Relaxed structures from a DFT study of C at the coincidence interface of Rh(111) with Ta-terminated WC-type TaN(0001)

They can include metastable forms and reference structures, such as a clean host or a free molecule. Learned potentials proposed many of the starting structures, and made any amorphous part.

A periodic cell (CN39Rh96Ta52), relaxed in r2SCAN with the first 42 atoms held:
188
Lattice="10.7495 0 0 -5.3747 9.3093 0 -5.3747 3.1031 24.1894" pbc="T T T"
Rh 2.995 0.157 0.047
Rh 0.379 0.377 0.047
Rh -3.879 7.311 0.047
N 0.799 2.875 20.367
N 3.673 3.554 20.371
N -4.192 4.278 20.402
N -1.276 5.026 20.371
N 1.623 5.718 20.35
N -6.252 6.426 20.367
N -3.349 7.147 20.393
N -0.427 7.853 20.367
N 2.473 8.575 20.371
N -5.403 9.31 20.393
N -2.502 10.007 20.393
N 0.404 10.711 20.402
N -7.465 11.475 20.402
Ta 0.372 4.586 21.834
Ta 3.23 5.201 21.834
Ta 1.268 7.368 21.834
Ta -3.751 8.821 21.839
Ta 5.277 3.033 21.867
Ta -2.529 3.896 21.867
Ta -4.65 5.93 21.858
Ta -1.665 6.715 21.858
Ta -6.618 8.068 21.858
Ta -0.798 9.489 21.858
Ta -8.628 10.225 21.867
Ta -5.806 11.045 21.858
Ta -2.97 11.681 21.858
Rh 0.361 3.271 24.041
Rh 3.103 3.512 24.026
Rh -1.027 5.54 24.026
Rh 1.623 5.718 23.971
Rh -6.376 5.848 24.041
Rh 0.135 8.035 24.041
Rh -7.955 8.103 24.026
Rh -5.049 8.054 24.039
Rh -2.438 8.081 24.039
Rh -3.767 10.329 24.039
Rh -3.614 5.725 24.094
Rh -6.501 10.251 24.094
Rh -1.139 10.488 24.094
Rh 5.713 1.849 2.126
Rh 8.38 1.909 2.122
Rh -1.068 4.226 2.123
Rh 1.669 4.194 2.11
Rh 4.336 4.152 2.12
Rh 6.994 4.185 2.126
Rh 0.301 6.519 2.115
Rh 2.989 6.534 2.108
Rh 1.693 8.874 2.122
Rh 3.036 1.826 2.16
Rh 0.322 1.926 2.164
Rh -2.436 6.519 2.166
Rh 5.626 6.5 2.17
Rh -0.989 8.82 2.173
Rh -3.722 8.851 2.237
Rh 4.359 8.901 2.161
Rh -1.007 1.132 4.324
Rh 4.368 1.102 4.34
Rh 7.057 1.111 4.311
Rh 3.009 3.441 4.316
Rh 5.685 3.435 4.312
Rh -2.36 3.46 4.306
Rh 0.339 3.467 4.313
Rh -3.727 5.768 4.336
Rh -1.01 5.779 4.324
Rh 1.676 5.771 4.304
Rh 4.33 5.755 4.318
Rh 0.346 8.085 4.329
Rh 3.017 8.089 4.317
Rh 1.678 1.124 4.36
Rh -5.062 8.089 4.362
Rh -2.354 8.089 4.366
Rh -0.989 2.692 6.466
Rh 1.685 2.696 6.522
Rh 4.354 2.696 6.506
Rh 7.052 2.692 6.458
Rh -2.325 5.027 6.483
Rh 0.37 5.032 6.507
Rh 3.027 5.012 6.534
Rh 5.709 5.012 6.498
Rh -3.686 7.331 6.529
Rh -0.98 7.35 6.528
Rh 1.69 7.335 6.532
Rh 4.365 7.306 6.518
Rh 3.027 9.642 6.478
Rh -5.036 9.651 6.51
Rh -2.348 9.672 6.531
Rh 0.339 9.674 6.506
Rh -2.327 1.905 8.563
Rh -3.648 4.276 8.621
Rh -0.919 4.253 8.627
Rh 0.359 1.894 8.668
Rh 3.025 1.928 8.723
Rh 5.707 1.968 8.666
Rh 1.718 4.25 8.746
Rh 4.399 4.279 8.718
Rh -4.982 6.576 8.731
Rh -2.294 6.598 8.695
Rh -6.378 8.858 8.671
Rh -3.676 8.89 8.71
Rh -1.011 8.944 8.716
Rh 1.666 8.917 8.69
Rh 0.359 6.599 8.755
Rh 3.041 6.581 8.752
Rh -2.25 3.547 10.664
Rh -6.318 10.396 10.764
Rh 1.669 10.535 10.769
Rh 5.828 3.634 10.899
Rh 0.472 3.401 11.003
Rh -0.88 5.743 11.001
Rh -3.52 5.828 10.969
Rh -4.998 8.112 11.02
Rh -2.293 8.179 11.028
Rh 0.324 8.211 10.989
Rh 2.92 8.154 11.014
Rh -3.682 10.431 11.008
Rh -0.981 10.601 10.988
Rh 3.166 3.58 11.06
Rh 1.718 5.785 11.109
Rh 4.399 5.923 11.058
C -2.242 2.043 11.898
Ta 2.37 2.365 13.213
Ta 5.237 3.008 13.218
Ta -2.588 3.779 13.226
Ta 0.345 4.561 13.234
Ta -4.661 5.875 13.208
Ta -1.728 6.666 13.207
Ta 1.232 7.341 13.232
Ta 4.112 8.025 13.221
Ta -3.775 8.796 13.21
Ta -0.877 9.459 13.213
Ta -5.865 10.993 13.24
Ta 3.222 5.18 13.252
Ta 2.024 10.162 13.29
N -2.133 2.112 14.716
N 0.77 2.842 14.698
N 3.652 3.531 14.709
N -4.217 4.249 14.686
N -1.319 4.981 14.689
N 1.596 5.688 14.719
N 4.482 6.4 14.707
N -3.382 7.117 14.669
N -0.464 7.82 14.693
N 2.44 8.528 14.719
N -5.427 9.282 14.683
N -2.538 9.99 14.675
N 0.356 10.677 14.699
Ta 2.428 2.35 16.101
Ta 5.32 3.06 16.105
Ta -2.543 3.787 16.109
Ta 0.352 4.502 16.105
Ta 3.253 5.213 16.112
Ta -4.607 5.932 16.1
Ta -1.716 6.647 16.094
Ta 1.188 7.36 16.109
Ta -6.663 8.085 16.106
Ta -3.775 8.8 16.092
Ta -0.879 9.506 16.1
Ta 2.016 10.226 16.125
Ta -5.841 10.952 16.11
N 0.78 2.837 17.538
N 3.677 3.543 17.54
N -4.186 4.267 17.542
N -1.298 4.988 17.536
N 1.605 5.7 17.536
N -6.246 6.418 17.539
N -3.359 7.134 17.534
N -0.463 7.848 17.534
N 2.441 8.569 17.545
N -5.417 9.288 17.54
N -2.525 9.995 17.536
N 0.369 10.71 17.547
N -7.488 11.437 17.549
Ta 5.335 3.075 18.984
Ta -2.527 3.806 18.984
Ta 0.37 4.521 18.965
Ta 3.267 5.227 18.966
Ta -4.595 5.945 18.976
Ta -1.699 6.666 18.971
Ta 1.206 7.38 18.966
Ta -6.649 8.1 18.975
Ta -3.759 8.813 18.974
Ta -0.86 9.522 18.976
Ta -8.713 10.248 18.988
Ta -5.825 10.97 18.979
Ta -2.931 11.672 18.974

A periodic cell (CN39Rh96Ta52), relaxed in r2SCAN with the first 42 atoms held:
188
Lattice="10.7495 0 0 -5.3747 9.3093 0 -5.3747 3.1031 24.1894" pbc="T T T"
Rh 2.995 0.157 0.047
Rh 0.379 0.377 0.047
Rh -3.879 7.311 0.047
N 0.799 2.875 20.367
N 3.673 3.554 20.371
N -4.192 4.278 20.402
N -1.276 5.026 20.371
N 1.623 5.718 20.35
N -6.252 6.426 20.367
N -3.349 7.147 20.393
N -0.427 7.853 20.367
N 2.473 8.575 20.371
N -5.403 9.31 20.393
N -2.502 10.007 20.393
N 0.404 10.711 20.402
N -7.465 11.475 20.402
Ta 0.372 4.586 21.834
Ta 3.23 5.201 21.834
Ta 1.268 7.368 21.834
Ta -3.751 8.821 21.839
Ta 5.277 3.033 21.867
Ta -2.529 3.896 21.867
Ta -4.65 5.93 21.858
Ta -1.665 6.715 21.858
Ta -6.618 8.068 21.858
Ta -0.798 9.489 21.858
Ta -8.628 10.225 21.867
Ta -5.806 11.045 21.858
Ta -2.97 11.681 21.858
Rh 0.361 3.271 24.041
Rh 3.103 3.512 24.026
Rh -1.027 5.54 24.026
Rh 1.623 5.718 23.971
Rh -6.376 5.848 24.041
Rh 0.135 8.035 24.041
Rh -7.955 8.103 24.026
Rh -5.049 8.054 24.039
Rh -2.438 8.081 24.039
Rh -3.767 10.329 24.039
Rh -3.614 5.725 24.094
Rh -6.501 10.251 24.094
Rh -1.139 10.488 24.094
Rh 5.684 1.816 2.127
Rh 8.349 1.876 2.127
Rh 4.307 4.122 2.125
Rh -1.099 4.193 2.126
Rh 1.637 4.166 2.112
Rh 6.965 4.153 2.127
Rh 0.275 6.483 2.112
Rh 2.963 6.505 2.113
Rh 1.666 8.839 2.125
Rh 3.003 1.796 2.163
Rh 0.289 1.897 2.172
Rh -2.462 6.486 2.164
Rh 5.601 6.472 2.172
Rh -3.75 8.822 2.239
Rh -1.017 8.785 2.172
Rh 4.332 8.873 2.164
Rh 4.32 1.049 4.337
Rh -1.057 1.08 4.338
Rh 7.011 1.056 4.313
Rh -2.406 3.407 4.314
Rh 0.284 3.412 4.324
Rh 2.958 3.388 4.322
Rh 5.641 3.383 4.314
Rh -3.768 5.717 4.338
Rh -1.06 5.728 4.322
Rh 1.624 5.718 4.308
Rh 4.291 5.71 4.325
Rh 0.297 8.032 4.323
Rh 2.974 8.039 4.322
Rh 1.626 1.073 4.368
Rh -5.106 8.043 4.369
Rh -2.401 8.038 4.368
Rh -1.065 2.615 6.502
Rh 1.605 2.633 6.532
Rh 4.287 2.634 6.496
Rh 6.998 2.615 6.461
Rh 5.654 4.943 6.502
Rh -2.38 4.954 6.496
Rh 0.296 4.955 6.516
Rh 2.947 4.95 6.516
Rh 1.625 7.25 6.516
Rh 4.302 7.246 6.531
Rh -3.743 7.268 6.531
Rh -1.04 7.277 6.531
Rh -5.104 9.59 6.531
Rh -2.411 9.607 6.532
Rh 0.279 9.598 6.502
Rh 2.961 9.568 6.496
Rh 8.338 1.787 8.615
Rh 5.609 1.867 8.615
Rh 7.044 4.191 8.615
Rh 0.254 1.798 8.727
Rh 2.93 1.862 8.706
Rh -1.027 4.144 8.676
Rh 4.31 4.212 8.677
Rh -2.373 6.514 8.705
Rh 5.7 6.494 8.726
Rh -3.754 8.822 8.713
Rh 1.582 8.799 8.677
Rh 4.308 8.779 8.706
Rh -1.091 8.863 8.727
Rh 1.627 4.165 8.756
Rh 0.273 6.491 8.758
Rh 2.964 6.501 8.756
Rh -2.341 3.322 10.774
Rh 5.682 3.482 10.773
Rh 1.53 10.352 10.773
Rh 0.358 3.314 11.021
Rh 3.074 3.518 11.047
Rh -1.006 5.562 11.048
Rh -3.625 5.706 10.969
Rh 4.337 5.823 11.02
Rh -5.064 8.022 11.005
Rh 0.173 8.017 11.022
Rh -2.405 8.086 11.004
Rh 2.801 8.074 11.048
Rh -6.514 10.271 10.97
Rh -3.788 10.356 11.006
Rh -1.115 10.489 10.97
Rh 1.623 5.718 11.122
C 6.999 2.615 12.023
Ta -0.426 1.715 13.211
Ta 2.385 2.362 13.215
Ta 5.207 3.061 13.223
Ta -2.469 3.946 13.223
Ta 0.379 4.584 13.25
Ta 3.229 5.207 13.249
Ta -4.633 5.946 13.211
Ta -1.665 6.737 13.215
Ta 1.263 7.363 13.249
Ta -6.6 8.057 13.215
Ta -3.752 8.822 13.208
Ta -0.822 9.495 13.211
Ta 2.132 10.149 13.223
N -2.087 2.151 14.666
N 0.798 2.872 14.71
N 3.662 3.56 14.716
N -4.181 4.289 14.666
N -1.265 5.032 14.716
N 1.624 5.718 14.733
N 4.502 6.427 14.709
N -3.346 7.151 14.673
N -0.429 7.856 14.709
N 2.473 8.563 14.716
N -5.401 9.306 14.673
N -2.507 10.008 14.673
N 0.389 10.715 14.666
Ta 2.448 2.37 16.103
Ta 5.344 3.084 16.097
Ta -2.518 3.813 16.097
Ta 0.38 4.529 16.115
Ta 3.275 5.236 16.115
Ta -4.584 5.954 16.098
Ta -1.688 6.678 16.103
Ta 1.215 7.389 16.115
Ta -6.639 8.106 16.103
Ta -3.751 8.821 16.092
Ta -0.851 9.534 16.098
Ta 2.044 10.257 16.097
Ta -5.819 10.976 16.097
N 0.795 2.852 17.538
N 3.694 3.558 17.539
N -4.169 4.281 17.535
N -1.282 5.005 17.539
N 1.623 5.718 17.541
N -6.23 6.434 17.538
N -3.344 7.15 17.535
N -0.444 7.869 17.538
N 2.459 8.591 17.539
N -5.402 9.304 17.535
N -2.508 10.01 17.535
N 0.39 10.729 17.535
N -7.474 11.454 17.535
Ta 5.343 3.083 18.98
Ta -2.519 3.814 18.98
Ta 0.378 4.529 18.968
Ta 3.276 5.235 18.968
Ta -4.587 5.953 18.975
Ta -1.691 6.675 18.974
Ta 1.216 7.391 18.968
Ta -6.641 8.11 18.974
Ta -3.751 8.821 18.974
Ta -0.85 9.532 18.975
Ta -8.704 10.257 18.98
Ta -5.817 10.978 18.975
Ta -2.923 11.679 18.974

A periodic cell (CN39Rh96Ta52), relaxed in r2SCAN with the first 42 atoms held:
188
Lattice="10.7495 0 0 -5.3747 9.3093 0 -5.3747 3.1031 24.1894" pbc="T T T"
Rh 2.995 0.157 0.047
Rh 0.379 0.377 0.047
Rh -3.879 7.311 0.047
N 0.799 2.875 20.367
N 3.673 3.554 20.371
N -4.192 4.278 20.402
N -1.276 5.026 20.371
N 1.623 5.718 20.35
N -6.252 6.426 20.367
N -3.349 7.147 20.393
N -0.427 7.853 20.367
N 2.473 8.575 20.371
N -5.403 9.31 20.393
N -2.502 10.007 20.393
N 0.404 10.711 20.402
N -7.465 11.475 20.402
Ta 0.372 4.586 21.834
Ta 3.23 5.201 21.834
Ta 1.268 7.368 21.834
Ta -3.751 8.821 21.839
Ta 5.277 3.033 21.867
Ta -2.529 3.896 21.867
Ta -4.65 5.93 21.858
Ta -1.665 6.715 21.858
Ta -6.618 8.068 21.858
Ta -0.798 9.489 21.858
Ta -8.628 10.225 21.867
Ta -5.806 11.045 21.858
Ta -2.97 11.681 21.858
Rh 0.361 3.271 24.041
Rh 3.103 3.512 24.026
Rh -1.027 5.54 24.026
Rh 1.623 5.718 23.971
Rh -6.376 5.848 24.041
Rh 0.135 8.035 24.041
Rh -7.955 8.103 24.026
Rh -5.049 8.054 24.039
Rh -2.438 8.081 24.039
Rh -3.767 10.329 24.039
Rh -3.614 5.725 24.094
Rh -6.501 10.251 24.094
Rh -1.139 10.488 24.094
Rh 5.673 1.803 2.12
Rh 8.338 1.867 2.123
Rh 4.296 4.112 2.117
Rh 6.955 4.143 2.118
Rh -1.11 4.184 2.126
Rh 1.623 4.157 2.115
Rh 0.264 6.474 2.114
Rh 2.952 6.496 2.116
Rh 1.655 8.827 2.124
Rh 2.992 1.785 2.162
Rh 0.277 1.888 2.174
Rh -2.473 6.475 2.162
Rh 5.59 6.464 2.166
Rh -3.761 8.813 2.239
Rh -1.027 8.772 2.17
Rh 4.322 8.866 2.164
Rh 4.307 1.03 4.329
Rh 6.994 1.038 4.307
Rh -1.077 1.067 4.335
Rh -2.426 3.393 4.308
Rh 0.266 3.402 4.33
Rh 2.939 3.376 4.32
Rh 5.621 3.364 4.292
Rh -3.786 5.699 4.326
Rh -1.077 5.71 4.327
Rh 1.604 5.704 4.314
Rh 4.266 5.692 4.315
Rh 0.281 8.012 4.328
Rh 2.952 8.024 4.328
Rh 1.61 1.061 4.364
Rh -5.123 8.026 4.36
Rh -2.415 8.021 4.366
Rh -1.102 2.596 6.497
Rh 1.581 2.612 6.527
Rh 4.273 2.609 6.479
Rh 6.961 2.598 6.451
Rh -2.412 4.93 6.497
Rh 0.261 4.931 6.541
Rh 2.93 4.926 6.53
Rh 5.63 4.909 6.472
Rh -3.764 7.242 6.516
Rh 1.599 7.239 6.542
Rh 4.282 7.221 6.518
Rh -1.065 7.255 6.535
Rh -5.128 9.57 6.512
Rh -2.428 9.589 6.521
Rh 0.255 9.578 6.503
Rh 2.934 9.556 6.494
Rh 5.577 1.846 8.636
Rh 8.27 1.772 8.626
Rh 7.014 4.147 8.63
Rh 0.223 1.788 8.679
Rh 2.902 1.838 8.688
Rh -1.075 4.118 8.706
Rh 4.285 4.175 8.677
Rh 5.668 6.448 8.668
Rh -2.409 6.488 8.708
Rh -3.776 8.791 8.675
Rh -1.118 8.835 8.73
Rh 1.562 8.783 8.708
Rh 4.275 8.758 8.668
Rh 1.591 4.139 8.755
Rh 0.245 6.468 8.759
Rh 2.941 6.475 8.759
Rh -2.431 3.267 10.818
Rh 5.676 3.429 10.78
Rh -6.646 10.312 10.844
Rh 1.455 10.356 10.831
Rh -5.069 7.856 10.884
Rh -1.146 10.466 10.947
Rh 0.287 3.321 11.008
Rh 3.013 3.472 11.011
Rh -3.642 5.627 10.959
Rh -1.041 5.558 11.034
Rh 4.317 5.736 10.992
Rh -2.406 8.03 11.012
Rh 0.154 7.992 11.034
Rh 2.78 8.014 11.034
Rh -3.775 10.369 10.952
Rh 1.595 5.691 11.119
C -5.285 9.452 11.936
Ta 2.433 2.376 13.226
Ta 5.303 3.05 13.186
Ta -2.521 3.916 13.199
Ta 0.378 4.593 13.245
Ta 3.237 5.204 13.238
Ta -4.632 5.963 13.21
Ta -1.647 6.724 13.216
Ta 1.28 7.384 13.247
Ta -6.601 8.119 13.234
Ta -0.772 9.507 13.206
Ta 2.135 10.261 13.205
Ta -0.411 1.734 13.266
Ta -3.732 8.838 13.259
N -2.074 2.179 14.686
N 0.809 2.886 14.718
N 3.685 3.563 14.694
N -4.181 4.301 14.665
N -1.265 5.034 14.702
N 1.633 5.728 14.723
N 4.505 6.444 14.698
N -3.334 7.156 14.687
N -0.415 7.865 14.704
N 2.485 8.587 14.702
N -5.386 9.321 14.734
N -2.485 10.01 14.686
N 0.416 10.724 14.668
Ta 2.463 2.378 16.104
Ta 5.353 3.094 16.089
Ta -2.51 3.824 16.094
Ta 0.389 4.538 16.112
Ta 3.284 5.244 16.106
Ta -4.58 5.963 16.096
Ta -1.68 6.682 16.101
Ta 1.225 7.4 16.11
Ta -6.634 8.118 16.111
Ta -3.739 8.828 16.114
Ta -0.837 9.541 16.098
Ta 2.055 10.268 16.096
Ta -5.807 10.99 16.119
N 0.805 2.861 17.543
N 3.701 3.565 17.535
N -4.166 4.289 17.535
N -1.276 5.011 17.538
N 1.63 5.725 17.537
N -6.226 6.44 17.538
N -3.337 7.153 17.54
N -0.437 7.873 17.537
N 2.464 8.598 17.54
N -5.396 9.31 17.549
N -2.497 10.016 17.541
N 0.397 10.736 17.535
N -7.468 11.462 17.542
Ta 5.347 3.087 18.978
Ta -2.516 3.818 18.98
Ta 0.382 4.532 18.967
Ta 3.278 5.238 18.965
Ta -4.584 5.956 18.975
Ta -1.687 6.677 18.974
Ta 1.219 7.394 18.966
Ta -6.639 8.112 18.977
Ta -3.747 8.824 18.98
Ta -0.846 9.535 18.975
Ta -8.702 10.261 18.981
Ta -5.814 10.982 18.981
Ta -2.918 11.683 18.974

A periodic cell (CN39Rh96Ta52), relaxed in r2SCAN with the first 42 atoms held:
188
Lattice="10.7495 0 0 -5.3747 9.3093 0 -5.3747 3.1031 24.1894" pbc="T T T"
Rh 2.995 0.157 0.047
Rh 0.379 0.377 0.047
Rh -3.879 7.311 0.047
N 0.799 2.875 20.367
N 3.673 3.554 20.371
N -4.192 4.278 20.402
N -1.276 5.026 20.371
N 1.623 5.718 20.35
N -6.252 6.426 20.367
N -3.349 7.147 20.393
N -0.427 7.853 20.367
N 2.473 8.575 20.371
N -5.403 9.31 20.393
N -2.502 10.007 20.393
N 0.404 10.711 20.402
N -7.465 11.475 20.402
Ta 0.372 4.586 21.834
Ta 3.23 5.201 21.834
Ta 1.268 7.368 21.834
Ta -3.751 8.821 21.839
Ta 5.277 3.033 21.867
Ta -2.529 3.896 21.867
Ta -4.65 5.93 21.858
Ta -1.665 6.715 21.858
Ta -6.618 8.068 21.858
Ta -0.798 9.489 21.858
Ta -8.628 10.225 21.867
Ta -5.806 11.045 21.858
Ta -2.97 11.681 21.858
Rh 0.361 3.271 24.041
Rh 3.103 3.512 24.026
Rh -1.027 5.54 24.026
Rh 1.623 5.718 23.971
Rh -6.376 5.848 24.041
Rh 0.135 8.035 24.041
Rh -7.955 8.103 24.026
Rh -5.049 8.054 24.039
Rh -2.438 8.081 24.039
Rh -3.767 10.329 24.039
Rh -3.614 5.725 24.094
Rh -6.501 10.251 24.094
Rh -1.139 10.488 24.094
Rh 5.686 1.821 2.119
Rh 8.35 1.884 2.122
Rh 4.308 4.128 2.119
Rh -1.097 4.201 2.125
Rh 1.638 4.171 2.116
Rh 6.966 4.16 2.119
Rh 0.276 6.491 2.116
Rh 2.964 6.51 2.115
Rh 1.667 8.845 2.124
Rh 3.007 1.801 2.162
Rh 0.291 1.903 2.168
Rh -2.461 6.491 2.163
Rh 5.601 6.477 2.169
Rh -3.749 8.827 2.237
Rh -1.015 8.791 2.172
Rh 4.332 8.88 2.16
Rh -1.06 1.095 4.323
Rh 4.33 1.06 4.332
Rh 7.01 1.068 4.309
Rh -2.406 3.421 4.308
Rh 0.288 3.429 4.322
Rh 2.963 3.403 4.323
Rh 5.645 3.393 4.305
Rh -3.765 5.721 4.33
Rh -1.054 5.736 4.328
Rh 1.625 5.729 4.314
Rh 4.285 5.713 4.321
Rh 0.302 8.039 4.33
Rh 2.97 8.047 4.321
Rh 1.634 1.088 4.354
Rh -5.105 8.044 4.354
Rh -2.393 8.046 4.362
Rh -1.07 2.626 6.488
Rh 1.618 2.641 6.517
Rh 4.304 2.647 6.49
Rh 6.996 2.635 6.461
Rh 5.659 4.95 6.495
Rh -2.382 4.966 6.493
Rh 0.294 4.964 6.537
Rh 2.96 4.958 6.536
Rh 4.313 7.25 6.512
Rh -3.746 7.269 6.511
Rh -1.038 7.291 6.531
Rh 1.627 7.274 6.541
Rh -5.104 9.602 6.469
Rh -2.401 9.629 6.513
Rh 0.282 9.615 6.501
Rh 2.957 9.599 6.481
Rh 8.283 1.835 8.625
Rh -3.693 4.199 8.647
Rh 4.22 8.759 8.646
Rh 0.261 1.898 8.667
Rh 2.984 1.899 8.685
Rh 5.623 1.901 8.653
Rh -1.038 4.172 8.697
Rh 4.326 4.218 8.709
Rh -2.367 6.525 8.706
Rh 5.704 6.463 8.704
Rh -3.687 8.799 8.659
Rh 1.574 8.835 8.713
Rh -1.073 8.885 8.728
Rh 1.636 4.183 8.766
Rh 0.279 6.51 8.761
Rh 2.962 6.496 8.769
C -5.139 9.566 9.777
Rh -2.353 3.323 10.801
Rh 5.74 3.515 10.838
Rh 1.529 10.423 10.823
Rh 0.362 3.343 11.046
Rh 3.075 3.517 11.048
Rh -0.988 5.601 11.031
Rh -3.603 5.72 10.968
Rh 4.346 5.845 11.036
Rh -2.352 8.078 11.034
Rh 0.204 8.054 11.017
Rh -6.578 10.308 11.001
Rh -3.698 10.386 11.026
Rh -1.075 10.518 10.964
Rh 1.636 5.721 11.129
Rh -5.042 8.023 11.069
Rh 2.794 8.066 11.053
Ta -0.426 1.728 13.23
Ta 2.401 2.378 13.241
Ta 5.282 3.023 13.205
Ta -2.536 3.867 13.198
Ta -4.642 5.9 13.22
Ta -1.678 6.703 13.219
Ta 4.125 8.053 13.225
Ta -3.739 8.824 13.228
Ta -0.81 9.492 13.213
Ta 2.108 10.213 13.214
Ta 0.366 4.587 13.256
Ta 3.235 5.19 13.253
Ta 1.263 7.366 13.253
N -2.09 2.152 14.676
N 0.798 2.875 14.717
N 3.676 3.549 14.711
N -4.191 4.27 14.677
N -1.281 5.015 14.704
N 1.623 5.714 14.73
N 4.499 6.419 14.709
N -3.351 7.14 14.674
N -0.433 7.848 14.705
N 2.469 8.567 14.708
N -5.4 9.303 14.68
N -2.506 10.004 14.682
N 0.396 10.702 14.678
Ta 2.452 2.367 16.109
Ta 5.343 3.077 16.098
Ta -2.52 3.807 16.096
Ta 0.377 4.525 16.116
Ta 3.275 5.231 16.115
Ta -4.587 5.948 16.101
Ta -1.692 6.668 16.102
Ta 1.213 7.385 16.114
Ta -6.642 8.105 16.104
Ta -3.753 8.816 16.098
Ta -0.852 9.526 16.1
Ta 2.043 10.251 16.099
Ta -5.818 10.973 16.104
N 0.796 2.85 17.541
N 3.694 3.555 17.541
N -4.171 4.278 17.538
N -1.284 5.001 17.539
N 1.623 5.715 17.541
N -6.231 6.431 17.539
N -3.345 7.146 17.537
N -0.446 7.863 17.538
N 2.458 8.588 17.54
N -5.403 9.301 17.538
N -2.508 10.006 17.539
N 0.389 10.724 17.539
N -7.474 11.451 17.539
Ta 5.344 3.081 18.981
Ta -2.52 3.812 18.98
Ta 0.378 4.528 18.968
Ta 3.275 5.233 18.968
Ta -4.587 5.951 18.976
Ta -1.691 6.672 18.973
Ta 1.215 7.389 18.967
Ta -6.642 8.108 18.974
Ta -3.752 8.819 18.976
Ta -0.851 9.53 18.976
Ta -8.705 10.256 18.981
Ta -5.818 10.977 18.977
Ta -2.923 11.678 18.976
